Relaxed surfaces of In4Sb2GeTe (I-4)

Miller indices refer to the conventional cell with roughly a = 6.5 Å, c = 12.9 Å. A slab's termination, or an adsorbate's site, needn't be the most stable one. Unless it was free, the lattice is the bulk crystal's, which may come from another functional.

A (102) slab (5 Ge, 20 In, 10 Sb and 5 Te atoms), relaxed in r2SCAN with the first 8 atoms held:
40
Lattice="6.4825 0 0 0 18.3139 0 0 0 23.814" pbc="T T F"
In 4.724 15.953 11.748
In 5 6.731 11.813
In 4.907 2.47 11.871
Ge 0 4.568 11.874
Sb 0 9.146 11.874
Sb 0 13.725 11.874
Te 0 18.303 11.874
In 4.816 11.432 12.066
Ge 0.369 9.145 6.886
Sb 0.203 13.78 7.008
Sb 0.191 18.238 6.986
Te 0.08 4.605 7.218
In 5.538 11.304 7.713
In 5.324 7.205 7.813
In 5.275 2.15 7.865
In 5.161 15.996 7.885
In 1.423 9.144 9.376
In 1.693 18.125 9.425
In 1.596 13.897 9.483
Sb 3.138 2.265 9.635
Sb 3.194 6.904 9.62
Te 3.253 11.446 9.579
Ge 3.203 15.984 9.599
In 1.533 4.61 9.73
In 1.418 4.454 14.116
Te 3.208 6.857 14.143
Ge 3.153 11.444 14.115
Sb 3.245 2.264 14.168
In 1.602 9.328 14.235
In 1.706 13.633 14.161
Sb 3.196 16.037 14.155
In 1.518 0.01 14.486
In 5.109 11.328 15.809
In 5.365 16.327 15.925
In 5.393 2.063 16.012
In 5.431 6.835 15.978
Te 0.05 13.717 16.532
Sb 0.257 4.497 16.714
Sb 0.222 9.212 16.753
Ge 0.316 18.301 16.895

A (110) slab (3 Ge, 12 In, 6 Sb and 3 Te atoms), relaxed in r2SCAN with the first 8 atoms held:
24
Lattice="7.9271 0 0 -2.626 7.4795 0 0 0 25.9943" pbc="T T F"
Sb 0 0 11.819
Ge 2.651 3.74 11.819
In 2.69 6.362 11.754
In 0.189 2.834 11.884
In 3.899 2.935 13.981
Te 3.964 0 14.111
Sb -1.313 3.74 14.111
In -1.453 6.568 14.241
Ge -2.418 7.254 6.86
Sb 2.874 3.673 7.038
In 0.498 2.28 7.665
In 3.171 6.406 7.748
In -1.428 6.67 9.283
Sb 3.923 0.015 9.583
In 3.797 2.866 9.587
Te 6.617 3.73 9.57
Ge 7.847 0.04 16.383
In -0.029 2.659 16.379
Sb 2.577 3.78 16.385
In 2.756 6.619 16.549
In -1.045 6.518 18.083
In 4.197 2.457 18.19
Te -1.25 3.712 18.822
Sb 1.493 7.282 19.049

A (102) slab (10 Ge, 40 In, 20 Sb and 10 Te atoms), relaxed in r2SCAN with the first 32 atoms held:
80
Lattice="6.4825 0 0 0 36.6278 0 0 0 25.7862" pbc="T T F"
In 4.724 11.364 11.431
In 4.724 29.677 11.431
In 5 2.142 11.496
In 5 20.456 11.496
Sb 0 4.557 11.557
Sb 0 9.136 11.557
Te 0 13.714 11.557
In 4.907 16.195 11.554
Ge 0 18.293 11.557
Sb 0 22.871 11.557
Sb 0 27.45 11.557
Te 0 32.028 11.557
In 4.907 34.508 11.554
Ge 0 36.607 11.557
In 4.816 6.842 11.748
In 4.816 25.156 11.748
In 1.483 18.226 13.721
In 1.483 36.54 13.721
Te 3.241 2.263 13.847
In 1.666 4.743 13.843
Ge 3.241 6.841 13.847
In 1.758 9.005 13.785
Sb 3.241 11.42 13.847
Sb 3.241 15.998 13.847
Te 3.241 20.577 13.847
In 1.666 23.057 13.843
Ge 3.241 25.155 13.847
In 1.758 27.318 13.785
Sb 3.241 29.733 13.847
Sb 3.241 34.312 13.847
In 1.575 13.705 14.038
In 1.575 32.019 14.038
In 5.579 9.724 8.275
Ge 3.687 29.752 8.92
Sb 3.573 2.148 8.973
Ge 3.474 11.447 8.967
Sb 3.545 16.106 9.026
Sb 3.555 20.507 8.996
Te 3.399 6.894 9.129
Sb 3.507 34.361 9.06
Te 3.403 25.2 9.195
In 2.012 9.356 9.636
In 2.114 4.341 9.774
In 2.338 13.714 9.776
In 2.144 22.745 9.797
In 2.151 27.808 9.783
In 2.343 31.893 9.75
In 1.985 18.319 9.883
In 1.984 36.59 9.879
Sb 0.007 0.009 16.139
Sb 6.391 4.823 16.126
Te 6.459 9.015 16.062
Ge 6.425 13.672 16.088
In 4.975 15.856 16.127
Sb 6.454 18.274 16.131
Sb 0.008 22.834 16.135
In 4.664 25.031 16.082
Te 6.455 27.436 16.109
Ge 6.407 32.048 16.097
In 4.958 34.247 16.129
In 4.95 11.508 16.171
In 4.854 29.927 16.204
In 4.948 2.385 16.445
In 3.754 6.66 16.485
In 4.784 20.569 16.459
In 2.318 4.249 17.538
In 1.927 13.451 17.754
In 1.895 31.933 17.779
In 2.207 0.335 17.884
In 2.167 18.515 17.891
In 2.203 27.415 17.943
Sb 2.05 8.793 18.025
In 2.168 22.612 17.971
Te 3.318 15.891 18.485
Te 3.325 34.311 18.508
Sb 3.45 11.226 18.565
Sb 3.495 25.06 18.677
Sb 3.472 29.791 18.722
Ge 3.634 2.332 18.811
Ge 3.568 20.526 18.858

A (121) slab (4 Ge, 16 In, 8 Sb and 4 Te atoms), relaxed in r2SCAN with the first 13 atoms held:
32
Lattice="7.9271 0 0 0.0246 12.1195 0 0 0 25.1327" pbc="T T F"
In 5.262 6.255 10.528
Sb 2.651 5.196 10.891
In 4.128 10.319 11.133
Te 1.338 9.524 11.598
In 2.461 2.548 11.902
Ge 7.927 1.734 12.305
In 1.402 6.857 12.828
Sb 6.614 6.062 13.012
In 7.912 11.45 13.357
Sb 5.301 10.391 13.719
In 6.754 3.395 13.962
Te 3.964 2.6 14.427
In 5.112 7.743 14.731
Sb 1.164 7.448 7.047
Sb 7.69 0.099 7.748
In 3.601 8.181 7.993
In 1.874 1.922 8.249
In 1.249 4.851 8.422
Te 6.372 4.305 8.725
In 0.106 9.569 8.831
Ge 5.552 8.712 9.549
In 6.646 1.667 9.968
Sb 3.891 0.887 10.086
Ge 2.628 6.887 15.211
In 2.047 4.366 15.755
Sb 1.53 11.39 15.763
In 4.303 12.031 15.786
In 1.034 8.698 16.256
Sb 7.519 3.529 16.767
In 7.392 0.704 17.083
Te 6.348 8.651 17.31
Ge 5.531 11.218 18.083

A (211) slab (4 Ge, 16 In, 8 Sb and 4 Te atoms), relaxed in r2SCAN with the first 12 atoms held:
32
Lattice="7.9271 0 0 -0.0246 12.1195 0 0 0 25.2304" pbc="T T F"
Sb 2.626 6.924 10.706
In 0.015 7.934 11.189
Te 1.313 2.595 11.413
In 6.45 3.488 11.638
Ge 7.903 10.386 12.121
In 5.441 11.249 12.403
Sb 6.59 6.057 12.828
In 3.875 6.753 13.252
Sb 5.277 1.728 13.535
In 2.665 2.738 14.018
Te 3.939 9.519 14.242
In 1.149 10.412 14.467
Sb 1.118 3.556 7.128
Sb 0.394 0.778 7.579
In 6.816 4.878 8.222
Te 6.862 7.751 8.396
In 5.761 1.09 8.65
Ge 5.018 3.458 9.385
In 4.395 8.629 9.412
In 2.55 4.324 9.474
Sb 3.977 11.343 9.892
In 1.078 12.009 10.264
Ge 2.688 5.205 15.068
In 0.219 6.128 15.295
Sb 1.13 0.92 15.591
In 6.257 1.566 16.268
Sb 0.346 8.671 16.55
In 4.524 6.405 16.715
In 5.537 9.37 16.804
Te 6.628 4.388 17.12
In 3.22 0.17 17.257
Ge 5.501 11.786 18.223

A (111) slab (5 Ge, 20 In, 10 Sb and 5 Te atoms), relaxed in r2SCAN with the first 15 atoms held:
40
Lattice="9.1676 0 0 -4.5838 13.723 0 0 0 24.6185" pbc="T T F"
In 0.065 0.59 10.506
Sb 2.292 2.282 10.968
Te 6.876 2.282 10.968
In 2.422 10.815 11.491
In -2.422 10.771 11.614
Sb 0 12.192 12.048
Ge 4.584 12.192 12.048
In -0.065 6.773 12.421
In 4.649 6.686 12.666
Sb -2.292 8.378 13.128
Te 2.292 8.378 13.128
In 2.422 3.188 13.651
In 6.746 3.144 13.774
Sb 0 4.565 14.208
Ge 4.584 4.565 14.208
In 4.635 8.224 7.242
Ge 4.653 0.499 7.463
Sb -0.072 0.36 7.644
In 2.105 12.581 7.846
In -2.148 12.812 7.81
Sb 2.526 9.921 8.742
Te -2.362 9.992 8.751
In 0.096 8.627 8.93
In 2.236 4.806 9.836
Ge -0.007 6.147 9.788
Sb 4.527 6.402 9.758
In 6.866 4.895 9.867
In 4.513 0.644 10.126
In 4.467 12.981 14.568
In 0.12 13.255 14.763
Te 2.242 0.881 15.323
Sb 6.976 0.979 15.551
Ge -0.02 10.741 15.624
In -2.402 9.523 15.772
In 2.351 9.478 15.927
In 4.433 6.017 16.355
In 0.134 6.178 16.467
Sb 4.581 11.035 16.656
Te -2.323 7.127 17.5
Sb 2.338 7.238 17.783

A (116) slab (6 Ge, 24 In, 12 Sb and 6 Te atoms), relaxed in r2SCAN with the first 16 atoms held:
48
Lattice="9.1676 0 0 0 15.1963 0 0 0 24.7295" pbc="T T F"
Sb 0 5.505 11.072
Ge 4.584 5.505 11.072
Sb 2.292 13.103 11.072
Te 6.876 13.103 11.072
In 9.102 8.328 11.384
In 4.649 8.093 11.495
In 2.162 0.666 11.707
In 7.005 0.784 11.652
Ge 0 1.357 13.022
Sb 4.584 1.357 13.022
Te 2.292 8.955 13.022
Sb 6.876 8.955 13.022
In 4.519 4.18 13.335
In 0.065 3.945 13.445
In 2.422 11.833 13.602
In 6.746 11.715 13.658
Ge 3.72 13.605 6.814
Sb 0.951 13.683 6.918
Sb 1.465 6.112 7.018
Te 7.752 6.17 7.159
In 4.509 0.6 8.028
In 0.082 0.812 8.126
In 2.044 8.639 8.117
In 7.13 8.753 8.227
Sb 6.835 2.001 9.014
Sb 4.556 9.618 9.011
Te 2.351 2.218 9.178
Ge 0.058 9.896 9.208
In 4.433 12.591 9.284
In 0.107 12.519 9.441
In 2.375 5.173 9.619
In 6.799 4.87 9.699
Te 6.897 4.92 14.884
Sb 2.248 4.965 14.892
Ge 4.6 12.351 14.999
Sb 9.161 12.406 14.959
In 9.085 0.049 15.315
In 4.716 14.928 15.48
In 7.075 8.023 15.758
In 2.22 7.656 15.905
In 6.08 2.807 16.613
In 3.274 3.011 16.579
In 3.701 10.677 16.834
In 0.788 10.446 16.892
Te 2.28 0.448 16.985
Sb 6.989 0.304 17.215
Sb 4.677 8.089 17.263
Ge 9.166 7.99 17.38

A (231) slab (6 Ge, 24 In, 12 Sb and 6 Te atoms), relaxed in r2SCAN with the first 20 atoms held:
48
Lattice="7.9271 0 0 -2.6014 19.2524 0 0 0 25.5357" pbc="T T F"
In 6.678 1.358 10.732
Sb 3.964 0.546 10.797
In -0.165 9.22 10.964
Ge 5.301 8.356 11.243
In 1.502 17.02 11.345
Te -1.288 16.166 11.688
In 5.262 5.824 11.93
Sb 2.651 4.724 12.133
In -1.224 13.346 12.512
Sb 3.988 12.534 12.578
In 2.461 1.956 12.744
Ge 0 1.091 13.023
In 4.128 9.756 13.126
Te 1.338 8.901 13.469
In 5.286 17.812 13.711
Sb 2.675 16.712 13.914
In 1.402 6.082 14.293
Sb 6.614 5.269 14.359
In 2.486 13.944 14.525
Ge 0.025 13.079 14.804
Sb -1.521 15.159 6.924
In 0.99 15.557 7.954
Te 3.809 11.425 8.058
Sb 7.759 0.328 8.276
In -1.701 12.81 8.431
Sb 1.056 7.704 8.754
In 2.021 2.009 9.083
In 5.395 16.903 9.069
In 3.533 8.787 9.416
Ge 2.975 15.731 9.53
In 1.256 4.912 9.681
Te 6.411 4.164 9.851
In 2.713 13.155 10.125
Sb 0.104 12 10.377
In 6.766 2.451 14.986
In -0.579 10.507 15.011
Te 3.957 1.599 15.316
In 4.663 6.634 15.867
Sb 4.912 9.521 15.872
In -1.587 14.697 16.126
Sb -1.092 17.415 16.081
In 1.682 18.051 16.202
In 2.081 3.43 16.728
Ge 2.284 6.087 16.855
Te 3.739 14.426 17.175
In 4.802 18.666 17.606
Sb 7.622 2.23 17.714
Ge 2.933 16.875 18.315

A (132) slab (6 Ge, 24 In, 12 Sb and 6 Te atoms), relaxed in r2SCAN with the first 16 atoms held:
48
Lattice="7.9271 0 0 2.6751 17.5447 0 0 0 24.6974" pbc="T T F"
In 2.611 5.777 11.137
In 9.404 9.886 11.078
In 7.762 14.301 11.136
In 4.028 1.158 11.355
Sb 1.313 0.404 11.665
Sb 7.927 4.79 11.665
Te 6.614 9.176 11.665
Ge 5.301 13.563 11.665
In 4.128 15.47 13.032
In 7.738 2.34 13.09
In 5.262 11.361 13.091
In 6.678 6.742 13.309
Ge 5.277 1.602 13.619
Sb 3.964 5.988 13.619
Sb 2.651 10.374 13.619
Te 9.265 14.76 13.619
Ge 7.796 2.208 7.346
Sb 6.471 6.664 7.445
Sb 5.025 11.332 7.442
In 6.402 16.326 7.471
In 2.495 1.596 7.569
In 7.102 13.309 7.603
Te 3.669 15.436 7.777
In 8.896 7.456 8.302
In 5.392 8.922 8.899
In 6.905 4.177 8.998
In 7.85 0.194 9.132
In 3.946 13.101 9.422
Te 4.008 3.547 9.643
Sb 9.13 12.351 9.601
Ge 2.957 8.058 9.798
Sb 7.965 16.753 9.838
In 4.345 3.533 15.059
In 2.52 7.995 15.124
In 7.964 17.021 15.139
In 9.607 12.371 15.363
Te 1.475 2.911 15.535
Sb 6.805 11.738 15.5
Ge 7.921 7.188 15.658
Sb 5.288 15.877 15.682
In 6.338 9.16 16.433
In 0.818 0.319 16.536
In 7.443 4.756 16.599
In 4.745 13.248 16.735
Te 3.717 9.266 17.522
Sb 6.257 0.416 17.749
Sb 5.436 3.184 17.736
Ge 2.767 11.879 17.85

A (211) slab (8 Ge, 32 In, 16 Sb and 8 Te atoms), relaxed in r2SCAN with the first 22 atoms held:
64
Lattice="12.1195 0 0 0.0322 15.8541 0 0 0 25.6555" pbc="T T F"
In 7.95 7.896 11.189
In 7.966 15.823 11.189
Te 2.609 6.609 11.413
Te 2.625 14.536 11.413
In 3.491 1.47 11.638
In 3.507 9.397 11.638
Ge 10.386 0.004 12.121
Ge 10.402 7.931 12.121
In 11.254 2.463 12.403
In 11.27 10.39 12.403
Sb 6.06 1.325 12.828
Sb 6.076 9.252 12.828
In 6.762 4.039 13.252
In 6.778 11.966 13.252
Sb 1.734 2.647 13.535
Sb 1.75 10.574 13.535
In 2.749 5.256 14.018
In 2.765 13.183 14.018
Te 9.527 3.969 14.242
Te 9.543 11.896 14.242
In 10.426 6.757 14.467
In 10.442 14.684 14.467
Sb 3.529 14.774 7.184
Sb 0.226 7.472 7.538
Sb 0.766 15.535 7.651
In 4.85 1.148 8.269
Te 7.736 1.092 8.446
In 4.888 8.444 8.537
Te 7.79 8.972 8.463
In 0.937 9.857 8.596
In 1.124 2.245 8.694
Ge 3.4 10.533 9.202
In 4.375 5.63 9.339
Ge 3.506 3.073 9.356
In 4.202 13.076 9.391
In 8.627 3.551 9.482
In 8.619 11.454 9.512
Sb 11.341 3.952 9.937
Sb 11.373 11.843 9.897
In 11.849 6.869 10.18
In 12.028 14.693 10.303
Sb 6.805 13.249 10.646
Sb 6.875 5.306 10.712
Ge 5.177 13.276 14.879
Ge 5.268 5.355 15.042
In 6.334 7.813 15.335
In 6.056 15.681 15.281
Sb 0.964 6.793 15.605
Sb 0.934 14.694 15.615
In 1.501 1.632 16.23
In 1.767 9.584 16.251
In 6.261 3.418 16.639
Sb 8.842 7.817 16.643
Sb 8.589 15.285 16.575
In 9.777 10.549 16.868
In 5.898 11.802 16.877
In 9.183 2.444 16.991
Te 4.336 1.307 17.154
In 0.139 4.686 17.204
Te 4.57 9.315 17.199
In 0.45 12.577 17.346
Ge 11.724 2.366 18.189
Sb 8.221 12.778 18.151
Ge 0.054 10.251 18.264

A (233) slab (7 Ge, 28 In, 14 Sb and 7 Te atoms), relaxed in r2SCAN with the first 21 atoms held:
56
Lattice="12.1195 0 0 5.1688 13.5135 0 0 0 25.6619" pbc="T T F"
Sb 1.718 3.979 10.904
In 5.244 8.111 10.876
In 12.773 6.606 11.096
Te 9.511 2.538 11.319
In 8.711 5.362 11.448
Ge 5.185 1.098 11.733
In 4.366 3.587 11.854
Sb 6.028 13.171 12.148
In 12.179 2.349 12.536
Sb 13.821 11.73 12.563
In 7.588 0.844 12.755
Te 9.495 10.29 12.978
In 8.694 13.114 13.107
Ge 5.169 8.849 13.393
In 4.35 11.339 13.514
Sb 12.962 7.409 13.808
Sb 8.636 5.968 14.223
In 12.162 10.1 14.195
In 7.572 8.595 14.415
Te 4.31 4.527 14.637
In 3.51 7.352 14.767
Sb 11.188 3.115 6.853
Sb 6.908 1.435 7.17
Te 2.633 0.259 7.981
Ge 15.572 12.278 8.051
In 10.696 5.33 8.367
In 9.552 1.218 8.479
In 1.195 2.529 8.547
In 6.418 3.683 8.454
Sb 11.277 11.059 8.508
Sb 6.778 9.516 8.967
In 5.284 0.144 9.253
In 5.722 12.132 9.408
Te 14.688 8.183 9.689
In 13.88 11.038 9.707
In 9.379 9.639 9.986
Ge 10.314 7.067 10.193
Sb 6.034 5.405 10.541
Ge 12.078 3.199 15.103
In 11.21 5.72 15.312
Sb 7.661 1.721 15.523
In 2.449 2.56 15.58
In 10.401 1.342 15.883
Sb 8.501 13.476 16.024
In 7.052 4.52 16.075
Te 16.414 12.185 16.407
In 11.247 13.12 16.461
Ge 12.076 10.667 16.84
Sb 7.51 9.763 17.065
In 14.603 10.059 17.206
In 10.131 9.019 17.482
Sb 3.378 7.475 17.677
In 6.221 7.413 17.91
Te 10.289 6.26 18.069
In 6.796 12.42 18.391
Ge 7.726 5.306 18.588

A (101) slab (6 Ge, 24 In, 12 Sb and 6 Te atoms), relaxed in r2SCAN with the first 26 atoms held:
48
Lattice="6.4825 0 0 0 14.4683 0 0 0 31.7262" pbc="T T F"
Ge 0 2.878 11.517
Ge 3.241 10.112 11.517
In 4.907 0.886 12.177
In 1.666 8.12 12.177
Te 3.241 5.768 12.965
Te 0 13.003 12.965
In 1.483 3.499 13.59
In 4.724 10.733 13.59
Sb 3.241 1.425 14.414
Sb 0 8.659 14.414
In 4.816 6.545 15.321
In 1.575 13.779 15.321
Sb 0 4.316 15.863
Sb 3.241 11.55 15.863
In 5 2.006 16.569
In 1.758 9.24 16.569
Ge 3.241 7.207 17.312
Ge 0 14.441 17.312
In 1.666 5.216 17.973
In 4.907 12.45 17.973
Te 3.241 2.864 18.761
Te 0 10.098 18.761
In 1.483 0.594 19.385
In 4.724 7.829 19.385
Sb 0 5.755 20.21
Sb 3.241 12.989 20.21
Te 3.067 8.95 7.225
Sb 0.372 11.258 8.225
Sb 3.545 4.327 8.259
In 2.086 6.703 8.453
In 4.998 13.137 8.877
In 4.777 9.548 9.419
In 1.841 2.695 9.7
Sb 6.387 7.251 10.101
Sb 3.007 0.069 10.154
In 4.952 4.885 10.731
In 1.622 12.026 10.731
In 4.718 3.733 21.2
In 1.549 10.904 21.225
Sb 6.358 1.368 21.615
Sb 3.194 8.631 21.635
In 5.359 13.147 22.123
In 1.762 6.275 22.475
In 1.907 2.858 22.933
In 5.459 9.3 23.217
Ge 3.7 4.649 23.557
Ge 0.351 11.535 23.558
Te 6.241 6.901 24.373
